Relaxed surfaces of ScFeO3 (P63/mmc)

Miller indices refer to the conventional cell with roughly a = 3.3 Å, c = 11.7 Å. A slab's termination, or an adsorbate's site, needn't be the most stable one. Unless it was free, the lattice is the bulk crystal's, which may come from another functional.

A (10-10) slab (16 Fe, 48 O and 16 Sc atoms), relaxed in r2SCAN+U with the first 28 atoms held:
80
Lattice="6.6192 0 0 0 11.8981 0 0 0 25.4088" pbc="T T F"
Sc 1.658 0 11.271
Sc 4.968 0 11.271
O 1.674 2.975 11.275
O 4.984 2.975 11.275
Sc 1.658 5.949 11.271
Sc 4.968 5.949 11.271
O 1.674 8.924 11.268
O 4.984 8.924 11.268
O 0.006 0.979 12.227
O 3.315 0.979 12.227
Fe 3.309 2.975 12.216
Fe 6.619 2.975 12.216
O 0.006 4.97 12.227
O 3.315 4.97 12.227
O 1.649 6.928 13.182
O 4.959 6.928 13.182
Fe 1.655 8.924 13.193
Fe 4.965 8.924 13.193
O 1.649 10.919 13.182
O 4.959 10.919 13.182
Sc 3.306 0 14.137
Sc 6.616 0 14.137
O 3.29 2.975 14.141
O 6.6 2.975 14.141
Sc 3.306 5.949 14.137
Sc 6.616 5.949 14.137
O 3.29 8.924 14.134
O 6.6 8.924 14.134
O 1.647 7.038 7.46
O 4.957 7.038 7.46
O 1.647 10.809 7.46
O 4.957 10.809 7.46
Fe 1.655 8.924 7.582
Fe 4.965 8.924 7.582
O 0.001 2.975 8.392
O 3.311 2.975 8.392
Sc 3.307 6.101 8.483
Sc 6.617 6.101 8.483
O 3.287 8.924 8.498
O 6.596 8.924 8.498
Sc 3.307 11.746 8.483
Sc 6.617 11.746 8.483
Fe 1.654 2.975 9.221
Fe 4.964 2.975 9.221
O 1.655 0.873 9.322
O 4.965 0.873 9.322
O 1.655 5.076 9.322
O 4.965 5.076 9.322
O 0.007 6.946 10.342
O 3.316 6.946 10.342
O 0.007 10.901 10.342
O 3.316 10.901 10.342
Fe 0.004 8.924 10.399
Fe 3.313 8.924 10.399
Fe 1.651 2.975 15.01
Fe 4.961 2.975 15.01
O 1.648 0.997 15.067
O 4.958 0.997 15.067
O 1.648 4.952 15.067
O 4.958 4.952 15.067
O 0 6.822 16.087
O 3.309 6.822 16.087
O 0 11.026 16.087
O 3.309 11.026 16.087
Fe 0.001 8.924 16.188
Fe 3.31 8.924 16.188
Sc 1.657 0.152 16.926
Sc 4.967 0.152 16.926
O 1.678 2.975 16.911
O 4.987 2.975 16.911
Sc 1.657 5.797 16.926
Sc 4.967 5.797 16.926
O 1.653 8.924 17.017
O 4.963 8.924 17.017
Fe -0.001 2.975 17.827
Fe 3.309 2.975 17.827
O 0.008 1.089 17.949
O 3.317 1.089 17.949
O 0.008 4.86 17.949
O 3.317 4.86 17.949

A (0001) slab (8 Fe, 24 O and 8 Sc atoms, net moment 3.3 μB), relaxed in r2SCAN+U with the first 16 atoms held:
40
Lattice="5.7319 0 0 0 6.6192 0 0 0 24.8027" pbc="T T F"
Sc 2.866 1.658 10.425
Sc 0 3.306 10.425
Sc 2.866 4.968 10.425
Sc 0 6.616 10.425
O 1.91 0.006 11.404
O 4.776 1.649 11.404
O 1.91 3.315 11.404
O 4.776 4.959 11.404
O 2.862 1.674 13.399
Fe 4.787 1.655 13.399
Fe 1.921 3.309 13.399
O 5.728 3.29 13.399
O 2.862 4.984 13.399
Fe 4.787 4.965 13.399
Fe 1.921 6.619 13.399
O 5.728 6.6 13.399
O 2.973 1.704 7.014
O 0.107 6.57 7.014
O 5.721 3.367 7.065
O 2.855 4.907 7.065
Fe 1.006 1.691 7.396
Fe 3.872 6.583 7.396
Fe 3.832 3.292 7.452
Fe 0.966 4.982 7.452
O 0.953 1.679 9.403
O 3.823 3.316 9.364
O 0.957 4.958 9.364
O 3.819 6.595 9.403
O 1.907 3.315 15.217
O 4.773 4.959 15.217
O 1.918 0.013 15.297
O 4.784 1.642 15.297
Sc 0.024 0.048 16.449
Sc 2.89 1.607 16.449
Sc 5.699 3.267 16.462
Sc 2.833 5.007 16.462
O 0.977 1.681 17.214
O 3.784 3.334 17.166
O 0.919 4.94 17.166
O 3.843 6.593 17.214

A (21-30) slab (24 Fe, 72 O and 24 Sc atoms), relaxed in r2SCAN+U with the first 46 atoms held:
120
Lattice="8.756 0 0 0 11.8981 0 0 0 27.5532" pbc="T T F"
O 6.259 6.928 11.433
Fe 6.248 8.924 11.437
O 6.259 10.919 11.433
O 8.127 0.979 11.787
Fe 8.139 2.975 11.783
O 8.127 4.97 11.787
Sc 1.249 0 12.149
O 1.234 2.975 12.142
Sc 1.249 5.949 12.149
O 1.239 8.924 12.136
O 3.124 6.928 12.509
Fe 3.122 8.924 12.521
O 3.124 10.919 12.509
O 5.008 0.979 12.878
Fe 5.011 2.975 12.865
O 5.008 4.97 12.878
Sc 6.883 0 13.237
Sc 6.883 5.949 13.237
O 6.898 8.924 13.245
O 6.893 2.975 13.251
O 0.005 6.928 13.6
Fe 8.75 8.924 13.604
O 0.005 10.919 13.6
Fe 1.885 2.975 13.95
O 1.873 0.979 13.954
O 1.873 4.97 13.954
Sc 3.751 0 14.316
O 3.736 2.975 14.308
Sc 3.751 5.949 14.316
O 3.741 8.924 14.303
O 5.626 6.928 14.676
Fe 5.624 8.924 14.688
O 5.626 10.919 14.676
O 7.51 0.979 15.044
Fe 7.513 2.975 15.032
O 7.51 4.97 15.044
Sc 0.629 0 15.404
O 0.639 2.975 15.417
Sc 0.629 5.949 15.404
O 0.644 8.924 15.412
O 2.507 6.928 15.766
Fe 2.495 8.924 15.77
O 2.507 10.919 15.766
O 4.375 0.979 16.12
Fe 4.387 2.975 16.116
O 4.375 4.97 16.12
O 3.257 1.049 7.492
O 3.257 4.9 7.492
Fe 3.44 2.975 7.575
O 5.248 2.975 7.772
O 4.802 8.924 7.761
Sc 4.938 6.036 8.062
Sc 4.938 11.812 8.062
O 6.745 7 8.18
O 6.745 10.847 8.18
Fe 6.604 8.924 8.263
O 0.08 1.104 8.557
O 0.08 4.845 8.557
Fe 0.114 2.975 8.67
O 1.789 8.924 8.814
Sc 1.925 0.296 8.997
O 2.038 2.975 8.989
Sc 1.925 5.653 8.997
Fe 3.57 8.924 9.19
O 3.67 6.875 9.316
O 3.67 10.972 9.316
O 5.628 0.938 9.626
Fe 5.695 2.975 9.556
O 5.628 5.011 9.626
Sc 7.56 6.011 9.875
Sc 7.56 11.837 9.875
O 7.505 2.975 9.99
O 7.494 8.924 9.969
O 0.674 6.86 10.285
Fe 0.67 8.924 10.256
O 0.674 10.987 10.285
O 2.547 1.011 10.779
Fe 2.6 2.975 10.801
O 2.547 4.938 10.779
O 4.374 8.924 11.04
O 4.476 2.975 11.067
Sc 4.415 6.014 11.143
Sc 4.415 11.833 11.143
Sc 6.219 0.065 16.41
Sc 6.219 5.884 16.41
O 6.261 2.975 16.514
O 6.159 8.924 16.486
O 8.088 6.96 16.774
Fe 8.034 8.924 16.753
O 8.088 10.887 16.774
O 1.204 0.911 17.268
Fe 1.208 2.975 17.297
O 1.204 5.038 17.268
O 3.14 2.975 17.584
O 3.129 8.924 17.563
Sc 3.074 0.061 17.678
Sc 3.074 5.888 17.678
O 5.006 6.887 17.927
O 5.006 10.96 17.927
Fe 4.939 8.924 17.997
O 6.964 0.926 18.237
O 6.964 5.023 18.237
Fe 7.065 2.975 18.363
Sc 8.71 6.245 18.557
O 8.596 8.924 18.564
Sc 8.71 11.602 18.557
O 0.09 2.975 18.739
Fe 1.764 8.924 18.883
O 1.798 7.053 18.996
O 1.798 10.794 18.996
Fe 4.03 2.975 19.29
O 3.889 1.051 19.373
O 3.889 4.898 19.373
Sc 5.696 0.086 19.491
Sc 5.696 5.863 19.491
O 5.832 2.975 19.792
O 5.387 8.924 19.781
Fe 7.194 8.924 19.978
O 7.377 6.998 20.061
O 7.377 10.849 20.061

A (10-11) slab (32 Fe, 96 O and 32 Sc atoms), relaxed in r2SCAN+U with the first 60 atoms held:
160
Lattice="6.6192 0 0 0 24.4769 0 0 0 27.4443" pbc="T T F"
O 0.006 3.937 11.636
O 3.315 3.937 11.636
O 1.674 8.005 11.629
O 4.984 8.005 11.629
O 1.649 16.175 11.636
O 4.959 16.175 11.636
O 3.29 20.244 11.629
O 6.6 20.244 11.629
Sc 1.658 10.896 12.329
Sc 4.968 10.896 12.329
Sc 3.306 23.135 12.329
Sc 6.616 23.135 12.329
O 3.29 1.549 13.029
O 6.6 1.549 13.029
O 1.649 5.617 13.022
O 4.959 5.617 13.022
O 1.674 13.787 13.029
O 4.984 13.787 13.029
O 0.006 17.855 13.022
O 3.315 17.855 13.022
Fe 1.655 7.554 13.5
Fe 4.965 7.554 13.5
O 0.006 11.624 13.487
O 3.315 11.624 13.487
Fe 3.309 19.793 13.5
Fe 6.619 19.793 13.5
O 1.649 23.863 13.487
O 4.959 23.863 13.487
Sc 3.306 4.441 13.722
Sc 6.616 4.441 13.722
Sc 1.658 16.68 13.722
Sc 4.968 16.68 13.722
Fe 1.655 1.328 13.944
Fe 4.965 1.328 13.944
Fe 3.309 13.567 13.944
Fe 6.619 13.567 13.944
O 1.649 9.497 13.957
O 4.959 9.497 13.957
O 0.006 21.735 13.957
O 3.315 21.735 13.957
O 1.649 3.266 14.422
O 4.959 3.266 14.422
O 3.29 7.334 14.415
O 6.6 7.334 14.415
O 0.006 15.504 14.422
O 3.315 15.504 14.422
O 1.674 19.573 14.415
O 4.984 19.573 14.415
Sc 3.306 10.225 15.115
Sc 6.616 10.225 15.115
Sc 1.658 22.463 15.115
Sc 4.968 22.463 15.115
O 1.674 0.878 15.815
O 4.984 0.878 15.815
O 0.006 4.946 15.809
O 3.315 4.946 15.809
O 3.29 13.116 15.815
O 6.6 13.116 15.815
O 1.649 17.184 15.809
O 4.959 17.184 15.809
O 0.016 19.503 7.38
O 3.326 19.503 7.38
O 1.66 14.796 7.695
O 4.97 14.797 7.696
Fe 0.004 21.266 8.081
Fe 3.314 21.266 8.081
Fe 0.009 15.243 8.306
Fe 3.318 15.243 8.306
Sc 1.667 18.531 8.285
Sc 4.976 18.531 8.285
O 0.006 23.082 8.464
O 3.316 23.082 8.464
O 0.004 17.148 8.689
O 3.313 17.148 8.69
O 1.682 20.781 8.916
O 4.991 20.781 8.916
O 1.673 10.056 9.051
O 4.983 10.056 9.052
Sc 0.019 11.047 9.575
Sc 3.329 11.047 9.575
Sc 1.655 23.909 9.668
Sc 4.965 23.909 9.668
O 1.656 1.926 10.138
O 4.965 1.927 10.138
O 3.298 14.583 10.172
O 6.607 14.583 10.172
O 0.008 6.314 10.286
O 3.317 6.314 10.286
O 1.648 18.543 10.319
O 4.958 18.543 10.319
Fe 3.3 8.183 10.69
Fe 6.61 8.183 10.69
O 1.655 12.236 10.656
O 4.964 12.236 10.656
Fe 1.651 20.479 10.813
Fe 4.961 20.479 10.813
O -0.001 24.462 10.761
O 3.31 24.462 10.761
Sc 3.307 17.26 10.935
Sc 6.616 17.26 10.935
Fe 0.003 2.007 11.046
Fe 3.313 2.007 11.046
Sc 1.659 5.254 11.05
Sc 4.969 5.254 11.05
Fe 1.658 14.149 11.048
Fe 4.968 14.149 11.048
O 1.648 22.424 11.143
O 4.958 22.424 11.143
O 0.011 10.037 11.316
O 3.32 10.037 11.316
O 1.644 11.084 16.128
O 4.954 11.084 16.128
O 0.007 23.174 16.301
O 3.316 23.174 16.302
Fe 3.306 6.972 16.396
Fe 6.616 6.972 16.396
Sc 3.305 15.867 16.394
Sc 6.615 15.867 16.394
Fe 1.652 19.114 16.399
Fe 4.961 19.114 16.399
Sc 1.657 3.861 16.51
Sc 4.967 3.861 16.51
Fe 0.003 0.643 16.631
Fe 3.313 0.643 16.632
O 1.655 21.136 16.684
O 4.965 21.136 16.683
O 0 8.885 16.788
O 3.31 8.885 16.788
Fe 1.665 12.939 16.754
Fe 4.974 12.938 16.754
O 0.006 2.578 17.126
O 3.316 2.578 17.125
O 1.647 14.807 17.158
O 4.957 14.807 17.158
O 1.667 6.538 17.272
O 4.976 6.538 17.272
O 3.309 19.195 17.307
O 6.618 19.194 17.307
Sc 0 21.689 17.776
Sc 3.309 21.689 17.776
Sc 1.636 10.074 17.869
Sc 4.945 10.074 17.869
O 3.291 11.065 18.393
O 6.601 11.065 18.393
O 3.283 0.341 18.529
O 6.593 0.34 18.528
O 1.651 3.973 18.755
O 4.961 3.973 18.755
O 1.649 22.516 18.981
O 4.958 22.516 18.981
Fe 1.646 5.878 19.138
Fe 4.955 5.878 19.138
Sc 3.298 2.59 19.159
Sc 6.607 2.59 19.16
Fe 1.651 24.332 19.364
Fe 4.96 24.332 19.364
O 3.304 6.325 19.749
O 6.614 6.324 19.748
O 1.638 1.618 20.064
O 4.948 1.618 20.064

A (10-12) slab (16 Fe, 48 O and 16 Sc atoms), relaxed in r2SCAN+U with the first 32 atoms held:
80
Lattice="6.6192 0 0 0 13.2068 0 0 0 25.2213" pbc="T T F"
Fe 1.655 2.27 10.88
Fe 4.965 2.27 10.88
O 1.649 6.656 10.884
O 4.959 6.656 10.884
Sc 3.306 5.36 11.32
Sc 6.616 5.36 11.32
Sc 1.658 11.963 11.32
Sc 4.968 11.963 11.32
O 1.649 4.063 11.756
O 4.959 4.063 11.756
Fe 1.655 8.449 11.76
Fe 4.965 8.449 11.76
O 1.674 1.434 12.614
O 4.984 1.434 12.614
O 3.29 8.041 12.607
O 6.6 8.041 12.607
O 1.649 10.252 12.616
O 4.959 10.252 12.616
O 0.006 12.43 12.605
O 3.315 12.43 12.605
Fe 3.309 1.026 13.462
Fe 6.619 1.026 13.462
O 0.006 5.413 13.466
O 3.315 5.413 13.466
Sc 1.658 4.116 13.902
Sc 4.968 4.116 13.902
Sc 3.306 10.719 13.902
Sc 6.616 10.719 13.902
O 0.006 2.819 14.338
O 3.315 2.819 14.338
Fe 3.309 7.206 14.341
Fe 6.619 7.206 14.341
O 1.636 3.383 7.692
O 4.946 3.384 7.692
O 3.124 8.051 8.132
O 6.435 8.05 8.132
O 1.953 11.345 8.067
O 5.265 11.343 8.067
Fe 3.294 3.742 8.368
Fe 6.604 3.742 8.368
Sc 0.084 12.583 8.773
Sc 3.392 12.585 8.774
Sc 1.493 7.039 8.885
Sc 4.803 7.04 8.885
Fe 2.872 9.777 8.923
Fe 6.184 9.776 8.925
O 3.269 5.513 9.117
O 6.579 5.513 9.118
O 1.729 0.27 9.83
O 5.038 0.27 9.83
O 1.44 9.042 9.927
O 4.75 9.041 9.927
O 3.301 2.658 10.05
O 6.61 2.659 10.05
O 0.035 11.261 10.233
O 3.344 11.261 10.232
O 1.62 11.421 14.989
O 4.929 11.421 14.989
O 1.664 6.817 15.171
O 4.973 6.817 15.171
O 0.214 0.434 15.294
O 3.525 0.434 15.294
O 3.235 9.205 15.391
O 6.545 9.206 15.391
O 1.695 3.962 16.104
O 5.005 3.963 16.104
Sc 0.162 2.435 16.336
Sc 3.471 2.436 16.336
Fe 2.092 12.905 16.298
Fe 5.4 12.906 16.296
Sc 1.572 10.097 16.447
Sc 4.881 10.099 16.448
Fe 1.67 5.733 16.853
Fe 4.98 5.733 16.853
O 1.84 1.424 17.09
O 5.149 1.425 17.089
O 3.012 11.337 17.155
O 6.319 11.339 17.155
O 0.019 6.092 17.529
O 3.328 6.092 17.529
